Relaxed surfaces of HgCdTeSe (R3m)

Miller indices refer to the conventional cell with roughly a = 4.5 Å, c = 22.3 Å. A slab's termination, or an adsorbate's site, needn't be the most stable one. Unless it was free, the lattice is the bulk crystal's, which may come from another functional.

A (11-20) slab (4 Cd, 4 Hg, 4 Se and 4 Te atoms), relaxed in r2SCAN+rVV10 with the first 8 atoms held:
16
Lattice="7.7296 0 0 -2.5892 7.3032 0 0 0 21.0905" pbc="T T F"
Te 6.318 0.87 9.427
Hg -1.29 3.653 9.427
Se 1.223 4.544 9.427
Cd 1.059 7.226 9.427
Hg 0.005 0.002 11.664
Se 2.517 0.892 11.664
Cd 2.353 3.575 11.664
Te 5.024 4.521 11.664
Te 5.276 4.331 6.897
Se 2.622 0.814 7.183
Hg -2.217 6.921 7.708
Cd 2.878 3.315 7.827
Cd 1.584 6.966 13.263
Hg -0.922 3.269 13.383
Se 1.328 4.466 13.908
Te 6.57 0.679 14.194

A (11-20) slab with H added as an adsorbate (4 Cd, 1 H, 4 Hg, 4 Se and 4 Te atoms), relaxed in r2SCAN+rVV10 with the first 8 atoms held:
17
Lattice="7.7296 0 0 -2.5892 7.3032 0 0 0 21.0905" pbc="T T F"
Te 5.276 4.331 5.647
Se 2.622 0.814 5.933
Hg -2.217 6.921 6.458
Cd 2.878 3.315 6.577
Te 6.318 0.87 8.177
Hg -1.29 3.653 8.177
Se 1.223 4.544 8.177
Cd 1.059 7.226 8.177
Cd 2.595 3.624 10.274
Se 2.587 0.957 10.413
Te 5.157 4.844 10.445
Hg -0.233 0.66 10.905
Cd 1.603 7.182 12.139
Hg 5.853 2.96 12.199
Se 1.07 4.577 12.314
H 2.07 4.307 13.355
Te 6.004 0.926 13.897

A (11-20) slab with H added as an adsorbate (4 Cd, 1 H, 4 Hg, 4 Se and 4 Te atoms), relaxed in r2SCAN+rVV10 with the first 8 atoms held:
17
Lattice="7.7296 0 0 -2.5892 7.3032 0 0 0 21.0905" pbc="T T F"
Te 5.276 4.331 5.647
Se 2.622 0.814 5.933
Hg -2.217 6.921 6.458
Cd 2.878 3.315 6.577
Te 6.318 0.87 8.177
Hg -1.29 3.653 8.177
Se 1.223 4.544 8.177
Cd 1.059 7.226 8.177
Se 2.33 0.865 10.323
Cd 2.441 3.575 10.385
Te 5.147 4.398 10.52
Hg 4.834 7.188 10.541
Cd 1.322 6.915 11.879
Hg -0.498 3.211 12.127
Se 1.699 4.528 12.75
Te 6.32 0.489 13.08
H 3.811 6.124 13.502

A (11-20) slab (4 Cd, 4 Hg, 4 Se and 4 Te atoms), relaxed in r2SCAN+rVV10 with the first 8 atoms held:
16
Lattice="7.7296 0 0 -2.5892 7.3032 0 0 0 21.0905" pbc="T T F"
Te 5.276 4.331 5.647
Se 2.622 0.814 5.933
Hg -2.217 6.921 6.458
Cd 2.878 3.315 6.577
Te 6.318 0.87 8.177
Hg -1.29 3.653 8.177
Se 1.223 4.544 8.177
Cd 1.059 7.226 8.177
Se 2.415 0.894 10.348
Cd 2.344 3.581 10.438
Te 5.025 4.545 10.413
Hg 7.527 0.08 10.608
Cd 1.463 7.025 11.987
Hg -0.944 3.344 12.175
Se 1.322 4.514 12.67
Te 6.406 0.771 13.062
